Relaxed structures from a DFT study of Be on In's site at the In core of the 90° Shockley partial in InP (F-43m)

They can include metastable forms and reference structures, such as a clean host or a free molecule. Learned potentials proposed many of the starting structures, and made any amorphous part.

The defect in the dipole's cell (BeIn287P288, charge +1), relaxed in r2SCAN:
576
Lattice="20.4103 -20.5032 0.021 22.9027 20.5032 -0.0398 0 0 16.707" pbc="T T T"
P 11.419 -10.672 0.015
P 25.883 -10.665 0.005
In 28.296 -9.856 0.021
P 21.138 -7.263 0.006
P 28.31 -7.293 0.015
In 16.332 -6.392 0.003
In 23.549 -6.401 0.005
In 30.703 -6.44 0.03
P 30.783 -3.872 0.013
P 37.696 -3.929 -0.003
P 16.472 -3.836 0.006
P 23.692 -3.84 0.002
In 18.921 -2.985 0.009
In 26.101 -2.966 -0.005
P 3.505 -0.458 0.003
P 19.314 -0.447 0.028
In 21.731 0.438 -0.005
P 36.885 2.935 -0.011
P 22.052 2.985 -0.001
P 14.951 3.13 0.024
In 10.314 3.915 0.004
In 17.338 3.906 0.014
In 24.474 3.857 -0.009
P 17.433 6.446 0.012
P 24.593 6.413 -0.004
P 31.884 6.356 0.035
In 34.309 7.246 -0.012
In 19.825 7.279 0
In 27.015 7.258 -0.001
P 12.649 9.797 -0.01
P 19.837 9.83 0.006
P 27.052 9.821 -0.009
In 15.042 10.629 0.035
In 22.232 10.687 -0.01
In 29.472 10.676 0.002
P 22.18 13.245 -0.018
P 29.443 13.242 -0.025
In 17.393 14.025 -0.004
In 24.582 14.094 -0.028
In 31.866 3.776 0.11
P 15.007 13.178 0.09
In 14.482 0.627 0.24
In 33.185 -3.092 0.29
P 33.935 -0.618 0.899
In 11.96 0.794 1.486
P 36.009 -0.632 1.738
In 12.666 -6.277 2.043
P 12.729 -3.683 1.962
P 30.047 -0.502 2.007
In 25.374 0.441 1.996
In 40.854 0.446 2.034
In 23.226 17.509 2.041
P 22.855 20.058 2.037
P 17.637 -17.507 2.083
In 20.048 -16.647 2.086
P 19.92 -14.094 2.088
P 27.11 -14.073 2.076
In 15.032 -13.266 2.093
In 22.326 -13.24 2.087
P 15.037 -10.685 2.091
P 22.29 -10.684 2.088
P 29.465 -10.743 2.103
In 31.857 -9.912 2.099
In 10.216 -9.774 2.107
In 17.466 -9.825 2.094
In 24.691 -9.825 2.091
P 31.844 -7.373 2.098
P 17.517 -7.257 2.102
P 24.723 -7.27 2.09
P 10.234 -7.183 2.087
In 19.945 -6.407 2.097
In 27.125 -6.433 2.09
P 27.227 -3.873 2.08
P 5.211 -3.836 2.089
P 20.095 -3.846 2.104
In 36.514 -3.147 2.101
In 7.639 -2.982 2.115
In 22.521 -2.971 2.086
In 29.622 -3.045 2.096
In 15.265 -2.937 2.074
P 7.154 -0.433 2.094
P 22.928 -0.43 2.068
In 4.692 0.44 2.061
In 18.204 0.43 2.14
P 4.462 2.991 2.077
P 18.474 2.98 2.096
P 25.699 2.988 2.066
In 35.547 3.718 2.076
In 20.875 3.847 2.091
In 28.156 3.819 2.073
In 6.85 3.891 2.061
In 13.7 3.974 2.081
P 35.51 6.316 2.064
P 20.994 6.404 2.09
P 28.24 6.387 2.081
P 13.836 6.498 2.091
In 9.124 7.202 2.109
In 30.675 7.232 2.128
In 16.24 7.269 2.101
In 23.396 7.271 2.086
P 16.243 9.812 2.12
P 23.431 9.831 2.081
P 30.706 9.816 2.091
In 18.633 10.662 2.097
In 25.842 10.685 2.077
P 18.586 13.215 2.095
P 25.806 13.248 2.065
In 20.971 14.084 2.074
In 28.22 14.103 2.064
P 20.841 16.641 2.053
In 34.223 -6.547 2.226
P 15.803 -0.436 2.167
P 33.035 2.881 2.248
P 11.302 3.171 2.221
P 34.166 -4.006 2.411
In 32.351 0.412 2.648
P 12.025 -0.331 3.931
In 28.824 0.423 4.039
In 37.087 0.426 3.987
In 11.593 -2.866 4.117
P 26.438 -0.445 4.133
P 39.57 -0.441 4.05
In 1.147 0.435 4.145
In 7.933 0.775 4.134
P 14.875 2.994 4.134
P 36.857 2.97 4.145
P 8.226 3.242 4.13
In 39.297 3.839 4.124
Be 10.331 3.94 4.085
P 10.272 6.162 4.127
P 29.501 13.3 4.15
P 24.444 16.646 4.133
In 19.637 17.52 4.13
P 21.253 -17.518 4.171
In 23.649 -16.654 4.169
P 16.28 -14.104 4.175
P 23.517 -14.104 4.174
In 25.913 -13.25 4.166
In 18.702 -13.247 4.175
P 11.421 -10.682 4.189
P 18.679 -10.687 4.177
P 25.862 -10.701 4.175
In 28.266 -9.887 4.173
In 13.834 -9.769 4.169
In 21.094 -9.832 4.177
P 21.141 -7.274 4.179
P 28.252 -7.344 4.179
P 13.861 -7.181 4.151
In 30.662 -6.599 4.19
In 16.315 -6.369 4.188
In 23.547 -6.407 4.176
In 9.025 -6.286 4.18
P 30.641 -4.074 4.168
P 23.685 -3.85 4.172
P 37.703 -3.912 4.203
P 16.428 -3.804 4.198
P 9.054 -3.675 4.169
In 3.943 -3.001 4.17
In 18.898 -2.97 4.187
In 26.092 -2.993 4.166
P 3.564 -0.452 4.158
P 19.325 -0.434 4.245
In 14.573 0.441 4.208
In 21.764 0.435 4.182
P 29.353 2.943 4.184
P 22.069 2.984 4.171
In 17.281 3.831 4.175
In 24.491 3.85 4.158
P 31.879 6.348 4.24
P 17.398 6.388 4.186
P 24.609 6.413 4.166
In 12.577 7.224 4.169
In 19.795 7.245 4.177
In 34.31 7.231 4.159
In 27.029 7.271 4.166
P 12.619 9.776 4.18
P 19.826 9.802 4.179
P 27.075 9.842 4.162
In 15.025 10.585 4.214
In 22.221 10.672 4.17
In 29.496 10.715 4.171
P 22.177 13.232 4.161
In 17.384 14.031 4.188
In 24.577 14.087 4.152
In 31.848 3.768 4.33
P 15.018 13.132 4.266
In 32.926 -3.128 4.49
P 32.249 -0.638 5.128
P 30.169 -0.635 5.95
P 11.3 3.269 5.991
P 36.123 -0.504 6.131
In 40.826 0.435 6.138
In 11.33 0.782 6.065
In 9.127 7.21 6.149
P 29.467 -10.734 6.245
In 29.582 -3.131 6.241
In 7.65 -2.961 6.226
P 7.179 -0.404 6.229
In 4.715 0.445 6.237
In 25.346 0.455 6.248
P 4.471 2.996 6.214
In 28.122 3.849 6.245
In 6.853 3.903 6.196
In 13.768 3.909 6.222
P 13.83 6.448 6.245
P 35.559 6.403 6.25
P 25.813 13.248 6.238
In 20.973 14.092 6.245
In 28.227 14.107 6.235
P 20.84 16.653 6.22
In 23.228 17.52 6.218
P 22.862 20.071 6.18
P 17.617 -17.515 6.254
In 20.036 -16.659 6.256
P 19.91 -14.103 6.265
P 27.113 -14.063 6.255
In 15.074 -13.222 6.264
In 22.319 -13.249 6.262
P 15.054 -10.654 6.255
P 22.281 -10.692 6.267
In 31.853 -9.886 6.286
In 10.218 -9.779 6.278
In 17.482 -9.815 6.265
In 24.682 -9.833 6.258
P 17.53 -7.255 6.262
P 24.708 -7.279 6.267
P 31.845 -7.345 6.301
P 10.232 -7.188 6.273
In 27.113 -6.46 6.268
In 19.956 -6.406 6.266
In 12.671 -6.309 6.261
P 20.103 -3.85 6.263
P 27.19 -3.904 6.266
P 5.225 -3.829 6.251
P 12.74 -3.716 6.261
In 36.506 -3.053 6.273
In 22.527 -2.979 6.263
In 15.248 -2.911 6.305
P 22.935 -0.439 6.265
In 18.071 0.437 6.308
P 18.46 2.978 6.262
P 25.68 2.999 6.257
In 20.873 3.839 6.255
In 35.641 3.842 6.275
P 20.994 6.399 6.262
P 28.23 6.41 6.262
In 16.23 7.256 6.275
In 23.399 7.265 6.253
In 30.661 7.258 6.305
P 16.241 9.801 6.3
P 23.436 9.827 6.255
P 30.701 9.834 6.267
In 18.634 10.649 6.266
In 25.847 10.683 6.25
P 18.595 13.201 6.266
In 34.235 -6.536 6.367
P 15.585 -0.363 6.408
P 33.221 2.939 6.429
P 34.191 -3.99 6.485
In 33.843 0.461 6.819
P 10.573 -0.446 8.133
In 29.119 0.431 8.193
In 37.363 0.403 8.162
P 21.264 -17.517 8.333
In 23.667 -16.656 8.327
P 23.531 -14.101 8.342
In 25.915 -13.207 8.331
P 25.883 -10.66 8.343
In 28.295 -9.85 8.328
P 13.893 -7.227 8.33
In 26.1 -2.966 8.347
In 11.303 -2.945 8.269
P 39.752 -0.453 8.268
P 19.331 -0.446 8.342
P 26.63 -0.436 8.265
In 1.16 0.434 8.314
In 21.744 0.44 8.331
P 36.887 2.937 8.341
P 7.956 3.04 8.32
P 22.057 2.988 8.347
P 29.386 2.973 8.312
P 14.96 3.118 8.324
In 17.347 3.906 8.348
In 24.478 3.861 8.343
In 39.302 3.854 8.317
In 10.322 3.953 8.254
P 24.596 6.417 8.348
P 10.259 6.483 8.309
In 34.308 7.246 8.343
In 12.664 7.271 8.339
P 12.652 9.808 8.345
P 27.055 9.826 8.345
In 22.238 10.694 8.343
P 22.19 13.254 8.335
P 29.447 13.25 8.333
In 17.395 14.028 8.349
In 24.594 14.106 8.327
P 24.471 16.667 8.305
In 19.643 17.494 8.316
P 16.285 -14.09 8.357
In 18.706 -13.236 8.356
P 11.419 -10.672 8.373
P 18.678 -10.675 8.359
In 13.845 -9.801 8.351
In 21.094 -9.823 8.356
P 21.138 -7.262 8.361
P 28.31 -7.288 8.351
In 8.957 -6.371 8.363
In 16.335 -6.394 8.353
In 23.549 -6.401 8.357
In 30.703 -6.437 8.376
P 30.782 -3.869 8.364
P 37.697 -3.927 8.35
P 8.868 -3.803 8.354
P 16.479 -3.837 8.351
P 23.691 -3.839 8.356
In 3.979 -2.98 8.35
In 18.928 -2.983 8.357
P 3.615 -0.429 8.355
In 8.209 0.504 8.392
P 17.436 6.447 8.362
P 31.883 6.356 8.39
In 19.829 7.283 8.352
In 27.017 7.262 8.352
P 19.842 9.834 8.357
In 15.046 10.634 8.39
In 29.474 10.681 8.356
P 15.009 13.182 8.444
In 31.865 3.776 8.465
In 33.185 -3.091 8.641
In 14.538 0.606 8.58
P 33.933 -0.617 9.253
In 12.068 0.625 9.906
P 36.008 -0.627 10.09
P 12.759 -3.72 10.302
In 25.371 0.44 10.35
P 17.647 -17.503 10.429
In 20.062 -16.647 10.426
P 19.926 -14.094 10.436
P 27.09 -14.044 10.42
In 15.035 -13.265 10.448
In 22.333 -13.243 10.433
P 15.038 -10.684 10.447
P 22.294 -10.686 10.438
P 29.453 -10.668 10.437
In 31.863 -9.891 10.447
In 17.467 -9.821 10.449
In 24.695 -9.825 10.437
P 24.724 -7.27 10.441
P 10.233 -7.178 10.45
In 27.127 -6.435 10.434
In 12.676 -6.305 10.39
P 27.227 -3.874 10.431
P 5.232 -3.816 10.45
In 22.52 -2.969 10.441
In 29.622 -3.044 10.448
In 15.287 -2.925 10.424
P 30.044 -0.501 10.361
P 22.923 -0.426 10.418
In 40.87 0.451 10.369
P 4.407 2.983 10.412
P 18.484 2.99 10.437
P 25.697 2.987 10.42
P 11.42 3.068 10.361
In 35.55 3.719 10.43
In 28.155 3.819 10.427
In 6.761 3.921 10.392
In 20.883 3.855 10.439
In 13.789 3.96 10.412
P 35.512 6.317 10.419
P 21.001 6.411 10.442
P 28.24 6.388 10.434
P 13.845 6.489 10.445
In 9.071 7.299 10.393
In 23.402 7.278 10.439
P 23.437 9.838 10.434
P 30.706 9.818 10.444
In 18.64 10.666 10.448
In 25.847 10.695 10.432
P 18.591 13.219 10.447
P 25.816 13.259 10.42
In 20.977 14.088 10.426
In 28.231 14.123 10.425
P 20.847 16.646 10.404
In 23.234 17.515 10.391
P 22.876 20.065 10.357
In 10.215 -9.769 10.464
P 31.847 -7.354 10.45
P 17.515 -7.252 10.458
In 19.945 -6.403 10.452
P 20.092 -3.84 10.46
In 36.516 -3.14 10.453
In 7.652 -2.915 10.479
P 15.897 -0.435 10.489
In 4.8 0.444 10.463
In 18.273 0.434 10.471
In 30.674 7.234 10.482
In 16.25 7.273 10.454
P 16.25 9.816 10.473
In 34.228 -6.536 10.578
P 7.255 -0.371 10.564
P 33.036 2.881 10.602
P 34.168 -3.997 10.765
In 32.349 0.413 11.002
P 12.331 -0.422 12.251
In 37.094 0.428 12.336
P 39.579 -0.433 12.388
In 28.82 0.422 12.394
P 21.238 -17.517 12.524
In 23.634 -16.653 12.526
P 16.285 -14.101 12.529
P 23.514 -14.103 12.527
In 18.708 -13.247 12.526
In 25.905 -13.241 12.526
P 11.422 -10.681 12.543
P 18.683 -10.686 12.53
P 25.858 -10.693 12.53
In 28.255 -9.866 12.53
In 13.835 -9.767 12.527
In 21.1 -9.833 12.53
P 21.142 -7.273 12.533
P 28.251 -7.327 12.534
P 13.86 -7.179 12.514
In 30.663 -6.591 12.545
In 16.311 -6.36 12.544
In 23.55 -6.408 12.53
In 9.028 -6.246 12.539
P 30.641 -4.068 12.522
P 23.684 -3.851 12.527
P 9.064 -3.635 12.538
In 3.94 -2.993 12.525
In 18.895 -2.96 12.543
In 26.093 -2.999 12.521
In 11.636 -2.887 12.455
P 3.541 -0.449 12.488
P 26.432 -0.448 12.489
In 1.137 0.437 12.481
In 21.772 0.438 12.541
P 29.351 2.942 12.538
P 14.913 2.981 12.486
P 22.066 2.989 12.526
P 36.864 2.972 12.496
P 7.886 3.11 12.488
In 17.304 3.838 12.527
In 39.307 3.841 12.474
In 24.489 3.852 12.512
In 10.271 3.96 12.487
P 17.408 6.395 12.54
P 24.611 6.415 12.52
P 10.262 6.495 12.481
In 34.311 7.233 12.513
In 12.659 7.301 12.532
In 19.803 7.251 12.531
In 27.031 7.274 12.519
P 12.645 9.837 12.533
P 19.829 9.807 12.532
P 27.078 9.845 12.515
In 22.224 10.675 12.524
In 29.5 10.724 12.524
P 22.177 13.234 12.514
P 29.51 13.308 12.505
In 17.397 14.046 12.541
In 24.577 14.09 12.505
P 24.441 16.647 12.485
In 19.643 17.528 12.48
P 37.709 -3.9 12.554
P 16.425 -3.793 12.56
P 19.336 -0.426 12.609
In 14.725 0.412 12.577
P 31.879 6.348 12.593
In 15.054 10.62 12.569
P 15.03 13.159 12.62
In 8.381 0.596 12.703
In 31.848 3.767 12.684
In 32.926 -3.123 12.844
P 32.248 -0.634 13.482
In 10.849 0.615 14.026
P 30.169 -0.635 14.305
P 36.129 -0.5 14.482
In 40.817 0.435 14.486
P 22.847 20.07 14.519
P 17.616 -17.514 14.611
In 20.036 -16.658 14.617
P 19.912 -14.102 14.62
P 27.09 -14.06 14.624
In 22.321 -13.251 14.621
In 15.077 -13.22 14.618
P 15.054 -10.65 14.612
P 22.285 -10.693 14.623
P 29.454 -10.677 14.62
In 31.857 -9.872 14.648
In 10.216 -9.774 14.629
In 17.483 -9.812 14.617
In 24.686 -9.835 14.622
P 17.528 -7.251 14.616
P 24.711 -7.281 14.624
P 10.232 -7.184 14.623
In 27.116 -6.464 14.634
In 19.955 -6.403 14.62
In 12.667 -6.295 14.624
P 5.202 -3.854 14.602
P 27.192 -3.907 14.624
P 20.099 -3.846 14.62
P 12.73 -3.707 14.64
In 29.584 -3.131 14.597
In 22.525 -2.978 14.618
In 36.51 -3.048 14.627
In 7.607 -2.928 14.596
P 6.979 -0.442 14.6
P 22.927 -0.437 14.632
In 4.619 0.435 14.608
In 25.341 0.453 14.607
P 4.394 2.988 14.599
P 18.456 2.983 14.63
P 25.677 2.997 14.611
P 11.42 3.058 14.571
In 20.869 3.839 14.614
In 28.12 3.848 14.599
In 35.645 3.842 14.627
In 6.764 3.9 14.601
In 13.813 3.868 14.59
P 13.836 6.421 14.599
P 20.994 6.399 14.617
P 28.229 6.409 14.615
P 35.562 6.403 14.602
In 9.074 7.284 14.585
In 16.229 7.251 14.63
In 23.398 7.261 14.607
P 23.431 9.822 14.609
P 30.701 9.834 14.619
In 18.635 10.648 14.621
In 25.842 10.674 14.603
P 18.594 13.2 14.619
P 25.802 13.236 14.591
In 20.972 14.091 14.599
In 28.214 14.094 14.586
P 20.835 16.651 14.573
In 23.221 17.519 14.57
P 31.847 -7.333 14.656
In 34.238 -6.527 14.723
In 15.236 -2.901 14.669
In 18.091 0.44 14.687
In 30.661 7.259 14.657
P 16.242 9.799 14.654
P 34.193 -3.983 14.839
P 15.621 -0.362 14.819
P 33.224 2.939 14.782
In 33.847 0.462 15.172
P 10.571 -0.397 16.41
In 29.12 0.432 16.547
In 37.365 0.402 16.519
In 11.273 -2.87 16.631
P 39.755 -0.453 16.625
P 26.631 -0.436 16.619
In 8.176 0.438 16.64
P 21.249 -17.515 16.708
In 23.652 -16.652 16.719
P 16.285 -14.091 16.711
P 23.525 -14.098 16.711
In 18.706 -13.237 16.71
In 25.914 -13.213 16.71
P 18.678 -10.676 16.711
In 13.842 -9.792 16.708
In 21.094 -9.824 16.71
P 13.887 -7.215 16.694
In 8.953 -6.371 16.709
P 8.861 -3.808 16.696
In 3.957 -2.997 16.693
In 1.086 0.432 16.683
P 7.949 2.995 16.661
P 29.387 2.973 16.665
In 39.3 3.853 16.673
P 10.257 6.454 16.664
In 12.657 7.257 16.686
P 24.45 16.652 16.659
In 19.641 17.493 16.67
